Relaxed structures from a DFT study of an O vacancy near the interface of SiO2 on relaxed Si0.25Ge0.75(001)

They can include metastable forms and reference structures, such as a clean host or a free molecule. Learned potentials proposed many of the starting structures, and made any amorphous part.

A reaction's end (Ge70H6O71Si66), relaxed in r2SCAN:
213
Lattice="11.2212 0 0 0 11.2212 0 0.0683 0.5976 30.4881" pbc="T T T"
O 10.6 5.56 0.123
O 11.147 0.32 0.352
O 3.582 11.131 0.437
Ge 6.684 1.181 0.499
Ge 1.69 7.434 0.497
O 5.381 9.305 0.451
Si 4.81 4.823 0.712
Si 6.692 6.389 0.724
Si 0.977 1.491 0.811
Si 10.093 10.378 0.831
Si 9.646 4.495 0.897
Si 5.891 8.379 1.71
Si 2.77 0.383 1.817
Ge 5.68 2.941 1.929
Ge 2.922 5.817 1.872
Ge 8.351 0.195 2.03
Ge 0.11 8.651 1.966
Ge 11.058 3.037 2.111
Ge 8.319 5.754 2.322
Ge 4.182 1.608 3.326
Ge 1.466 4.41 3.328
Ge 4.313 7.268 3.284
Ge 7.053 9.826 3.316
Ge 1.592 10.033 3.316
Ge 9.87 7.275 3.419
Ge 9.718 1.599 3.52
Ge 7.022 4.196 3.589
Ge 0.045 0.14 4.747
Si 2.925 8.625 4.742
Ge 5.595 11.31 4.685
Si 2.835 3.01 4.752
Ge 5.579 5.75 4.792
Ge 0.04 5.787 4.773
Si 8.483 8.618 4.817
Si 8.445 2.944 4.989
Ge 1.445 1.599 6.132
Ge 1.483 7.224 6.118
Ge 7.073 7.174 6.141
Ge 7.003 1.489 6.186
Si 4.182 4.366 6.169
Si 9.87 4.385 6.2
Si 4.239 9.976 6.154
Si 9.86 9.983 6.165
Ge 2.853 0.158 7.542
Ge 5.593 2.96 7.547
Ge 0.034 8.596 7.547
Ge 5.641 8.596 7.538
Ge 0.036 2.986 7.567
Ge 2.826 5.772 7.561
Ge 8.472 5.773 7.575
Ge 8.467 11.346 7.578
Ge 4.211 1.578 9.009
Ge 9.846 1.576 8.988
Ge 7.055 4.339 8.968
Ge 1.445 4.358 9.005
Ge 4.227 7.198 8.971
Ge 9.85 7.2 9.004
Ge 1.453 9.973 8.988
Ge 7.059 9.952 8.999
Si 2.846 2.988 10.398
Si 8.47 2.979 10.365
Ge 11.229 5.74 10.408
Ge 5.616 5.753 10.366
Si 2.85 8.584 10.38
Si 8.451 8.591 10.386
Ge 0.031 11.375 10.406
Ge 5.636 11.371 10.405
Ge 7.044 7.179 11.748
Si 4.214 9.961 11.75
Si 9.818 9.966 11.737
Ge 1.469 1.599 11.8
Ge 7.086 1.61 11.77
Si 9.824 4.325 11.766
Si 4.214 4.369 11.756
Ge 1.462 7.16 11.77
Ge 5.638 3.04 13.143
Ge 8.433 5.727 13.13
Ge 5.585 8.566 13.147
Ge 11.198 8.56 13.095
Ge 11.233 2.992 13.202
Ge 2.848 5.713 13.216
Ge 2.883 11.361 13.178
Ge 8.51 11.405 13.157
Ge 9.834 7.103 14.541
Ge 1.369 9.953 14.484
Ge 7.054 9.967 14.49
Ge 4.323 1.607 14.581
Ge 7.01 4.433 14.641
Ge 4.194 7.184 14.644
Ge 9.901 1.558 14.658
Ge 1.446 4.321 14.704
Si 8.479 8.602 15.833
Si 8.417 2.981 15.929
Si 2.717 8.575 15.925
Ge 5.759 11.373 15.987
Si 2.845 2.841 16.053
Ge 0.053 5.837 16.095
Ge 11.201 11.213 16.076
Ge 5.595 5.838 16.159
Ge 3.773 10.382 17.026
Si 1.981 0.818 17.116
Si 0.901 7.81 17.244
Si 7.213 1.566 17.341
Si 7.061 7.453 17.301
Si 10.197 9.204 17.305
Ge 9.883 4.235 17.371
Si 4.229 4.266 17.39
H 9.677 7.871 17.94
H 10.83 3.215 18.027
O 8.405 0.969 18.329
H 7.885 6.371 18.321
Si 5.509 2.633 18.538
O 3.295 5.087 18.514
O 6.542 8.45 18.494
H 4.001 10.009 18.488
O 9.989 10.072 18.705
O 1.837 0.774 18.789
O 4.354 1.531 18.926
O 1.036 7.635 18.906
Si 8.919 5.477 19.197
Si 9.026 11.144 19.398
Si 2.931 1.545 19.696
O 0.878 5.168 19.672
O 2.319 3.02 19.829
Si 2.382 4.602 19.767
O 9.937 6.514 19.901
O 6.092 3.119 19.977
Si 0.337 6.664 19.989
Si 6.691 9.144 19.96
O 7.722 10.375 20.01
O 8.009 4.844 20.364
O 9.926 0.701 20.524
O 5.235 9.66 20.48
Si 6.624 4.25 20.972
O 5.539 5.439 21.036
O 7.189 7.991 21.002
O 3.208 0.984 21.172
O 2.954 5.106 21.183
O 3.929 7.512 21.251
O 0.693 7.145 21.484
Si 4.181 5.986 21.71
Si 4.421 8.98 21.718
Si 10.564 11.501 21.963
O 3.143 9.83 22.196
O 10.033 9.991 22.171
O 0.96 11.454 22.169
O 6.87 3.539 22.386
Si 2.568 11.344 22.366
Si 6.947 7.972 22.61
O 5.536 8.747 22.899
O 9.969 1.272 23.085
Si 0.501 6.911 23.068
O 6.918 6.456 23.151
O 4.216 5.855 23.32
O 11.001 5.499 23.382
O 8.142 8.68 23.386
Si 9.658 9.165 23.494
O 10.754 8.022 23.703
O 3.104 0.652 23.801
O 1.919 7 23.821
Si 6.579 3.064 23.903
O 5.197 2.246 24.039
O 7.726 2.014 24.328
Si 9.338 1.972 24.391
O 9.851 3.479 24.43
Si 3.204 6.315 24.502
Si 10.142 5.025 24.669
Si 7.179 5.929 24.667
O 6.581 4.423 24.805
O 9.661 10.092 24.781
Si 4.093 1.39 24.857
O 8.778 5.869 24.867
O 2.806 5.01 25.348
O 3.919 7.401 25.454
O 3.2 2.44 25.691
O 6.515 7.002 25.694
O 9.78 1.226 25.759
O 4.778 11.589 25.93
O 11.009 5.206 26.013
Si 10.216 10.913 26.015
O 0.611 10.796 26.114
Si 3.235 3.877 26.406
Si 5.187 7.604 26.441
O 5.225 9.171 26.867
O 4.678 4.195 27.058
Si 4.518 10.601 27.205
O 9.583 10.273 27.36
O 2.909 10.454 27.356
Si 1.426 11.041 27.499
O 2.211 3.852 27.629
Si 10.758 5.109 27.6
O 1.329 1.392 27.814
O 5.014 6.719 27.786
O 9.253 5.613 27.947
O 10.958 3.58 28.141
Si 5.257 5.168 28.207
O 6.824 4.778 28.316
O 0.614 6.11 28.294
Si 1.188 2.883 28.393
O 5.045 11.184 28.643
Si 10.309 9.75 28.707
O 0.646 10.235 28.669
O 10.354 8.155 28.896
Si 8.089 5.451 29.055
Si 0.203 7.089 29.525
O 4.541 4.961 29.642
H 7.438 2.332 29.744
O 7.547 6.847 29.728
O 9.499 10.397 29.94
O 1.568 2.856 29.955
O 8.683 4.49 30.239
Si 5.107 11.35 30.282
H 2.759 9.055 30.451

A reaction's end (Ge70H6O71Si66), relaxed in r2SCAN:
213
Lattice="11.2212 0 0 0 11.2212 0 0.0683 0.5976 30.4881" pbc="T T T"
H 2.697 8.489 0.017
O 10.543 5.659 0.144
O 11.126 0.316 0.411
O 3.592 11.157 0.42
Ge 6.701 1.18 0.504
Ge 1.693 7.461 0.536
O 5.378 9.322 0.472
Si 4.815 4.839 0.715
Si 6.687 6.416 0.748
Si 0.971 1.496 0.79
Si 9.628 4.54 0.892
Si 10.095 10.372 0.931
Si 5.889 8.396 1.731
Si 2.778 0.398 1.801
Ge 5.689 2.946 1.924
Ge 2.928 5.824 1.887
Ge 0.129 8.652 2.032
Ge 8.343 0.206 2.078
Ge 11.064 3.065 2.081
Ge 8.309 5.765 2.347
Ge 4.193 1.606 3.323
Ge 1.472 4.408 3.333
Ge 4.322 7.269 3.302
Ge 7.055 9.824 3.348
Ge 1.623 10.048 3.336
Ge 9.877 7.264 3.45
Ge 9.74 1.622 3.52
Ge 7.025 4.189 3.598
Ge 5.594 11.305 4.701
Ge 0.059 0.145 4.751
Si 2.844 3 4.753
Ge 5.586 5.74 4.804
Ge 0.048 5.773 4.791
Si 2.94 8.624 4.759
Si 8.491 8.606 4.841
Si 8.457 2.943 4.996
Ge 1.462 1.587 6.142
Ge 1.496 7.214 6.127
Ge 7.02 1.477 6.19
Si 4.193 4.349 6.176
Si 9.882 4.369 6.215
Ge 7.087 7.151 6.158
Si 4.254 9.962 6.173
Si 9.88 9.974 6.171
Ge 5.656 8.573 7.547
Ge 5.607 2.94 7.553
Ge 0.048 2.965 7.574
Ge 8.484 5.744 7.594
Ge 2.839 5.755 7.564
Ge 0.05 8.58 7.56
Ge 8.484 11.327 7.58
Ge 2.864 11.36 7.555
Ge 4.233 1.549 9.016
Ge 9.867 1.547 8.992
Ge 1.463 4.333 9.002
Ge 7.072 4.301 8.988
Ge 4.249 7.166 8.977
Ge 9.868 7.171 9.011
Ge 1.479 9.944 9.006
Ge 7.084 9.921 8.997
Si 8.489 2.927 10.382
Si 2.863 2.962 10.393
Ge 0.033 5.708 10.409
Ge 5.632 5.718 10.378
Si 2.885 8.548 10.393
Si 8.46 8.55 10.39
Ge 0.045 11.342 10.413
Ge 5.665 11.332 10.401
Si 9.832 9.918 11.73
Ge 7.111 1.54 11.788
Ge 1.492 1.569 11.793
Si 4.232 4.325 11.76
Si 9.845 4.289 11.761
Ge 1.503 7.11 11.771
Ge 7.055 7.142 11.766
Si 4.273 9.913 11.759
Ge 5.661 2.988 13.133
Ge 8.448 5.675 13.126
Ge 11.214 8.502 13.064
Ge 2.94 11.338 13.143
Ge 0.039 2.964 13.196
Ge 2.887 5.671 13.234
Ge 5.619 8.522 13.203
Ge 8.502 11.289 13.186
Ge 1.438 9.891 14.397
Ge 9.872 7.043 14.513
Ge 4.371 1.545 14.582
Ge 9.871 1.532 14.597
Ge 7.02 4.375 14.628
Ge 7.112 9.848 14.615
Ge 1.47 4.283 14.707
Ge 4.23 7.119 14.693
Si 8.421 2.925 15.911
Si 8.538 8.416 15.943
Si 2.701 8.527 15.914
Ge 0.115 11.285 15.906
Si 2.889 2.806 16.026
Ge 5.787 11.31 16.027
Ge 0.042 5.771 16.084
Ge 5.699 5.812 16.19
Ge 3.785 10.308 17.028
Si 2.047 0.79 17.109
Si 10.328 9.472 17.064
Si 0.847 7.787 17.225
Si 4.27 4.238 17.347
Si 7.234 1.531 17.369
Ge 9.77 4.252 17.357
Si 7.276 7.181 17.56
H 10.681 3.256 18.091
O 8.434 0.939 18.357
O 3.308 5.078 18.433
Si 5.505 2.607 18.535
O 6.565 8.366 18.5
H 3.973 9.942 18.495
O 9.912 9.971 18.578
O 1.845 0.732 18.77
O 4.36 1.485 18.921
Si 8.65 5.704 18.918
O 1.008 7.638 18.876
Si 9.024 11.052 19.382
O 0.837 5.118 19.466
O 9.878 6.567 19.585
Si 2.926 1.535 19.674
O 2.313 3.01 19.722
Si 2.349 4.594 19.651
Si 0.254 6.581 19.85
Si 6.671 9.085 19.945
O 6.025 3.152 19.972
O 7.718 10.309 19.996
O 7.89 4.98 20.179
O 5.219 9.632 20.448
O 9.966 0.495 20.535
H 9.691 8.572 20.759
Si 6.577 4.35 20.884
H 10.302 8.952 20.92
O 5.452 5.501 20.989
O 7.164 7.97 21.027
O 2.872 5.108 21.083
O 3.159 1.033 21.175
O 3.805 7.534 21.181
O 0.607 6.892 21.386
Si 4.072 6.009 21.638
Si 4.36 8.97 21.666
Si 10.555 0.432 22.051
O 3.111 9.855 22.147
O 0.938 11.425 22.194
O 6.862 3.662 22.309
Si 2.549 11.361 22.365
Si 6.876 7.972 22.624
O 9.831 10.438 22.789
O 10.126 1.76 22.871
O 5.436 8.7 22.87
Si 0.375 6.816 22.974
O 6.888 6.456 23.158
O 4.092 5.89 23.25
O 10.873 5.433 23.41
O 10.604 8.004 23.368
O 8.007 8.76 23.416
Si 9.536 9.143 23.67
O 3.107 0.653 23.796
Si 6.577 3.096 23.794
O 1.769 6.975 23.778
O 5.232 2.213 23.949
O 7.778 2.08 24.141
Si 9.381 2.034 24.288
Si 3.094 6.343 24.449
Si 7.111 5.917 24.672
Si 4.121 1.411 24.816
O 9.867 3.463 24.817
O 6.522 4.405 24.767
Si 10.092 5.044 24.773
O 8.703 5.858 24.921
O 9.64 9.487 25.223
O 2.763 5.039 25.328
O 9.723 0.917 25.395
O 3.818 7.436 25.397
O 3.248 2.492 25.629
O 6.407 6.984 25.677
O 4.79 11.63 25.92
O 11.009 5.409 26.044
Si 10.171 10.743 26.046
O 0.573 10.692 26.139
Si 3.234 3.912 26.374
Si 5.083 7.623 26.398
O 5.156 9.19 26.814
O 4.665 4.244 27.044
Si 4.502 10.636 27.187
O 2.894 10.537 27.355
O 9.569 10.506 27.528
Si 1.389 11.068 27.491
O 2.208 3.853 27.597
Si 10.763 5.201 27.62
O 1.229 1.436 27.683
O 4.91 6.764 27.764
O 9.259 5.701 27.973
O 10.939 3.647 28.094
Si 5.228 5.227 28.192
Si 1.149 2.902 28.33
O 6.809 4.882 28.287
O 0.64 6.135 28.367
O 5.058 11.176 28.634
O 0.663 10.327 28.741
Si 10.325 9.834 28.786
O 10.404 8.225 28.852
Si 8.076 5.523 29.055
O 4.546 4.996 29.641
Si 0.2 7.152 29.551
H 7.485 2.332 29.765
O 7.537 6.908 29.751
O 1.526 2.805 29.892
O 9.501 10.345 30.067
O 8.664 4.543 30.229
Si 5.117 11.356 30.272

A reaction's end (Ge70H6O71Si66), relaxed in r2SCAN:
213
Lattice="11.2212 0 0 0 11.2212 0 0.0683 0.5976 30.4881" pbc="T T T"
O 10.56 5.546 0.09
O 11.117 0.329 0.348
O 3.556 11.136 0.437
Ge 6.662 1.177 0.505
Ge 1.649 7.421 0.457
O 5.343 9.3 0.487
Si 4.776 4.799 0.71
Si 6.656 6.372 0.703
Si 0.953 1.492 0.826
Si 10.066 10.382 0.827
Si 9.614 4.489 0.885
Si 5.874 8.361 1.721
Si 2.749 0.383 1.821
Ge 5.666 2.94 1.938
Ge 2.891 5.819 1.851
Ge 0.094 8.652 1.945
Ge 8.333 0.199 2.034
Ge 11.033 3.045 2.112
Ge 8.295 5.762 2.304
Ge 4.164 1.611 3.326
Ge 1.446 4.42 3.32
Ge 4.287 7.262 3.276
Ge 7.039 9.827 3.315
Ge 1.575 10.029 3.306
Ge 9.851 7.283 3.402
Ge 9.699 1.607 3.522
Ge 7.01 4.206 3.585
Ge 0.036 0.15 4.737
Ge 5.583 0.098 4.681
Si 2.823 3.025 4.744
Si 2.913 8.633 4.735
Ge 0.024 5.804 4.762
Ge 5.566 5.758 4.784
Si 8.478 8.631 4.809
Si 8.434 2.96 4.988
Ge 1.434 1.617 6.119
Ge 1.466 7.242 6.111
Ge 7.062 7.194 6.125
Si 4.227 9.991 6.146
Ge 6.989 1.507 6.181
Si 4.17 4.381 6.163
Si 9.858 4.406 6.193
Si 9.853 9.999 6.158
Ge 2.849 0.185 7.53
Ge 5.586 2.985 7.542
Ge 2.819 5.797 7.549
Ge 0.028 8.622 7.546
Ge 5.637 8.618 7.525
Ge 8.464 0.149 7.566
Ge 0.033 3.012 7.554
Ge 8.463 5.803 7.561
Ge 4.203 1.607 9.002
Ge 9.842 1.609 8.971
Ge 1.441 4.387 8.993
Ge 7.046 4.381 8.955
Ge 4.223 7.226 8.955
Ge 9.839 7.228 8.997
Ge 1.453 10.006 8.978
Ge 7.056 9.978 8.983
Si 8.479 3.033 10.338
Si 2.846 3.029 10.392
Ge 5.604 5.787 10.361
Ge 11.233 5.779 10.395
Si 2.861 8.623 10.363
Si 8.439 8.622 10.383
Ge 0.032 11.415 10.39
Ge 5.645 11.407 10.383
Ge 7.088 1.675 11.723
Ge 1.479 7.195 11.748
Si 4.235 9.995 11.731
Si 9.819 10.007 11.715
Ge 1.464 1.645 11.79
Si 4.205 4.411 11.763
Si 9.83 4.371 11.758
Ge 7.027 7.212 11.75
Ge 8.509 0.258 13.099
Ge 5.657 3.088 13.126
Ge 8.429 5.761 13.12
Ge 11.203 8.586 13.058
Ge 2.915 11.42 13.138
Ge 0.035 3.063 13.206
Ge 2.844 5.766 13.231
Ge 5.58 8.609 13.161
Ge 1.414 9.981 14.409
Ge 7.065 10.073 14.427
Ge 9.832 7.151 14.51
Ge 4.337 1.662 14.56
Ge 9.861 1.657 14.62
Ge 7.016 4.466 14.644
Ge 1.432 4.399 14.75
Ge 4.183 7.222 14.676
Si 8.519 8.746 15.722
Si 2.657 8.61 15.939
Ge 0.125 11.412 15.924
Si 2.908 2.935 16.049
Si 8.416 3.036 15.981
Ge 5.758 11.411 15.952
Ge 5.667 5.931 16.15
Ge 11.168 5.851 16.154
Si 10.312 9.583 17.028
Ge 3.793 10.396 17.007
Si 2.08 0.903 17.115
Si 7.296 7.459 17.193
Si 0.777 7.865 17.249
Si 7.204 1.56 17.33
Si 4.305 4.347 17.408
Ge 9.783 4.277 17.54
H 8.477 6.595 17.483
H 10.807 3.233 18.032
O 8.384 0.912 18.31
O 3.302 5.142 18.49
O 6.783 8.332 18.501
H 4.051 10.064 18.474
Si 5.573 2.695 18.563
O 9.883 9.959 18.574
O 1.897 0.809 18.774
O 0.875 7.756 18.909
O 4.388 1.664 19.053
H 7.431 5.951 19.092
Si 9.017 11.074 19.361
Si 8.751 5.411 19.465
O 0.885 5.274 19.65
Si 2.917 1.634 19.726
Si 2.373 4.667 19.737
O 2.235 3.082 19.768
O 9.849 6.568 19.847
O 6.373 3.177 19.888
Si 0.239 6.723 19.984
Si 6.795 9.029 19.958
O 7.763 10.316 20.051
O 5.305 9.529 20.402
O 9.996 0.573 20.456
O 8.297 4.639 20.849
Si 6.756 4.162 21.096
O 3.014 5.086 21.149
O 5.638 5.341 21.089
O 7.271 7.938 21.075
O 3.119 1.075 21.214
O 4.018 7.444 21.299
O 0.618 7.172 21.487
Si 4.266 5.905 21.723
Si 4.487 8.941 21.683
Si 10.554 11.41 21.94
O 3.211 9.837 22.085
O 9.988 9.915 22.175
O 0.944 11.335 22.187
Si 2.561 11.307 22.353
O 6.711 3.327 22.453
Si 6.972 7.945 22.67
O 5.583 8.781 22.896
O 9.922 1.211 23.018
Si 0.502 6.899 23.073
O 6.863 6.433 23.22
O 4.233 5.738 23.33
O 10.994 5.494 23.387
O 8.169 8.597 23.495
Si 9.674 9.126 23.539
O 3.082 0.565 23.812
O 1.949 6.936 23.773
O 10.806 8.02 23.769
Si 6.548 2.958 24.003
O 5.167 2.165 24.195
Si 9.336 1.928 24.343
O 9.79 3.454 24.293
O 7.721 1.92 24.401
Si 3.211 6.236 24.484
Si 10.115 4.973 24.639
Si 7.166 5.873 24.715
O 6.599 4.354 24.848
O 9.695 10.105 24.786
Si 4.021 1.298 24.917
O 8.77 5.837 24.877
O 2.79 4.945 25.345
O 3.925 7.331 25.431
O 9.88 1.246 25.712
O 3.101 2.351 25.723
O 6.507 6.922 25.774
O 10.964 5.062 26.005
Si 10.251 10.925 26.02
O 4.69 11.486 25.982
O 0.638 10.761 26.165
Si 3.183 3.804 26.41
Si 5.152 7.523 26.47
O 5.181 9.082 26.927
O 4.631 4.085 27.074
Si 4.481 10.514 27.27
O 9.571 10.321 27.363
O 2.881 10.372 27.483
O 2.152 3.831 27.629
Si 10.708 5.049 27.593
Si 1.412 11.002 27.573
O 4.923 6.621 27.796
O 1.319 1.355 27.881
O 9.2 5.555 27.928
O 10.92 3.543 28.195
Si 5.2 5.077 28.215
O 0.544 6.099 28.248
O 6.775 4.719 28.325
Si 1.16 2.858 28.425
Si 10.255 9.749 28.712
O 0.597 10.21 28.726
O 5.049 11.139 28.672
O 10.287 8.148 28.871
Si 8.041 5.41 29.046
Si 0.145 7.078 29.483
H 7.41 2.317 29.743
O 4.5 4.879 29.661
O 7.502 6.815 29.703
O 1.563 2.864 29.982
O 9.447 10.391 29.95
O 8.643 4.47 30.244
Si 5.088 11.34 30.304
H 2.725 9.035 30.41

A reaction's end (Ge70H4O71Si66), relaxed in r2SCAN:
211
Lattice="11.2212 0 0 0 11.2212 0 0.0683 0.5976 30.4881" pbc="T T T"
O 10.6 5.555 0.105
O 11.163 0.315 0.36
O 3.593 11.13 0.432
Ge 6.697 1.171 0.495
Ge 1.696 7.422 0.495
O 5.391 9.304 0.454
Si 4.817 4.828 0.713
Si 6.699 6.393 0.734
Si 0.991 1.492 0.809
Si 10.107 10.373 0.835
Si 9.646 4.494 0.886
Si 5.898 8.38 1.717
Si 2.785 0.38 1.814
Ge 5.691 2.936 1.921
Ge 2.93 5.813 1.881
Ge 8.362 0.186 2.035
Ge 0.122 8.643 1.968
Ge 11.064 3.036 2.107
Ge 8.331 5.751 2.326
Ge 4.199 1.6 3.327
Ge 1.476 4.4 3.334
Ge 4.324 7.263 3.293
Ge 7.068 9.817 3.328
Ge 1.608 10.026 3.316
Ge 9.887 7.266 3.426
Ge 9.733 1.591 3.522
Ge 7.035 4.187 3.587
Ge 5.609 11.302 4.694
Ge 0.061 0.129 4.751
Si 2.851 2.997 4.758
Ge 5.594 5.738 4.797
Ge 0.054 5.777 4.784
Si 2.938 8.619 4.75
Si 8.5 8.604 4.83
Si 8.458 2.934 4.992
Ge 1.463 1.584 6.141
Ge 1.499 7.214 6.129
Ge 7.021 1.478 6.196
Si 4.2 4.351 6.178
Si 9.884 4.371 6.209
Ge 7.092 7.154 6.154
Si 4.255 9.964 6.164
Si 9.881 9.969 6.176
Ge 5.659 8.579 7.546
Ge 5.612 2.946 7.562
Ge 0.052 2.971 7.575
Ge 8.489 5.75 7.595
Ge 2.845 5.76 7.57
Ge 0.055 8.582 7.568
Ge 8.487 11.331 7.587
Ge 2.871 11.365 7.558
Ge 4.233 1.56 9.026
Ge 9.868 1.559 8.999
Ge 1.464 4.344 9.011
Ge 7.076 4.312 8.997
Ge 4.253 7.178 8.984
Ge 9.869 7.179 9.021
Ge 7.082 9.932 9.005
Ge 1.481 9.954 9.013
Si 8.494 2.942 10.396
Si 2.866 2.979 10.407
Ge 0.035 5.721 10.425
Ge 5.637 5.733 10.388
Si 2.89 8.564 10.405
Si 8.462 8.567 10.402
Ge 5.666 11.349 10.416
Ge 0.048 11.358 10.422
Si 9.833 9.94 11.748
Ge 1.489 1.589 11.806
Ge 7.114 1.561 11.807
Si 4.234 4.347 11.777
Si 9.846 4.306 11.785
Ge 1.505 7.13 11.788
Ge 7.058 7.16 11.78
Si 4.271 9.933 11.777
Ge 11.217 8.526 13.086
Ge 0.045 2.985 13.222
Ge 5.667 3.017 13.155
Ge 8.449 5.699 13.152
Ge 5.624 8.542 13.217
Ge 8.508 11.318 13.213
Ge 2.933 11.362 13.16
Ge 2.891 5.697 13.256
Ge 1.43 9.925 14.426
Ge 9.876 7.069 14.54
Ge 4.364 1.577 14.594
Ge 9.871 1.569 14.637
Ge 7.116 9.867 14.632
Ge 1.475 4.311 14.735
Ge 7.014 4.412 14.665
Ge 4.231 7.153 14.717
Si 2.705 8.569 15.937
Si 8.426 2.978 15.953
Si 8.543 8.443 15.971
Ge 0.11 11.315 15.95
Ge 5.775 11.335 16.022
Si 2.903 2.845 16.058
Ge 0.05 5.802 16.116
Ge 5.687 5.854 16.236
Si 2.049 0.837 17.14
Si 10.332 9.489 17.109
Ge 3.784 10.353 17.057
Si 0.861 7.819 17.251
Si 7.214 1.547 17.353
Si 4.256 4.287 17.412
Ge 9.772 4.312 17.422
Si 7.277 7.224 17.6
H 10.686 3.311 18.148
O 8.426 0.906 18.295
O 3.246 5.098 18.482
O 6.578 8.432 18.52
H 3.993 9.994 18.524
Si 5.527 2.649 18.567
O 9.916 9.944 18.644
O 1.841 0.8 18.799
O 1.036 7.698 18.903
O 4.341 1.587 18.987
Si 8.667 5.79 18.992
Si 9.027 11.081 19.375
O 0.795 5.221 19.61
O 9.867 6.718 19.634
Si 2.9 1.606 19.725
Si 2.301 4.654 19.73
O 2.251 3.067 19.821
Si 0.24 6.717 19.922
O 6.194 3.131 19.967
Si 6.692 9.134 19.974
O 7.729 10.366 20.039
O 7.948 5.048 20.271
O 9.979 0.614 20.47
O 5.24 9.674 20.484
Si 6.648 4.335 20.926
O 5.455 5.421 20.991
O 7.178 7.998 21.038
O 2.858 5.184 21.144
O 3.149 1.055 21.206
O 3.913 7.54 21.253
O 0.544 7.147 21.447
Si 4.126 5.999 21.682
Si 4.415 9.002 21.718
Si 10.55 11.46 21.95
O 3.142 9.865 22.179
O 9.999 9.959 22.175
O 0.937 11.42 22.197
O 6.911 3.634 22.354
Si 2.547 11.363 22.382
Si 6.917 7.982 22.637
O 5.512 8.77 22.916
O 9.928 1.256 23.035
Si 0.452 6.903 23.037
O 6.867 6.458 23.152
O 4.171 5.837 23.29
O 10.982 5.483 23.371
O 8.109 8.671 23.433
Si 9.63 9.147 23.51
O 10.717 7.998 23.721
O 3.088 0.659 23.819
Si 6.569 3.091 23.841
O 1.893 7.006 23.752
O 5.187 2.259 23.961
O 7.702 2.024 24.268
Si 9.311 1.965 24.346
O 9.844 3.464 24.399
Si 3.167 6.328 24.467
Si 10.117 5.01 24.653
Si 7.148 5.92 24.66
Si 4.102 1.422 24.832
O 6.544 4.417 24.793
O 8.748 5.848 24.848
O 9.657 10.085 24.785
O 2.76 5.046 25.345
O 3.898 7.413 25.413
O 9.745 1.226 25.722
O 3.222 2.485 25.662
O 6.491 6.995 25.692
O 4.796 11.638 25.92
O 10.978 5.191 26.002
Si 10.204 10.926 26.006
O 0.6 10.823 26.098
Si 3.222 3.914 26.391
Si 5.159 7.621 26.412
O 5.211 9.194 26.816
O 4.659 4.249 27.044
Si 4.521 10.627 27.177
O 2.912 10.489 27.32
O 9.584 10.295 27.362
Si 1.424 11.06 27.478
O 2.205 3.861 27.62
Si 10.746 5.115 27.591
O 1.32 1.408 27.801
O 4.981 6.763 27.777
O 9.245 5.625 27.946
O 10.953 3.593 28.15
Si 5.238 5.213 28.199
O 6.805 4.819 28.31
O 0.607 6.12 28.271
Si 1.185 2.895 28.388
O 5.047 11.175 28.632
Si 10.32 9.762 28.7
O 0.658 10.242 28.65
O 10.363 8.166 28.891
Si 8.08 5.469 29.053
Si 0.204 7.09 29.512
O 4.532 4.996 29.639
H 7.463 2.322 29.746
O 7.551 6.865 29.737
O 1.574 2.856 29.949
O 9.516 10.402 29.94
O 8.67 4.5 30.234
Si 5.116 11.343 30.271
H 2.767 9.044 30.454
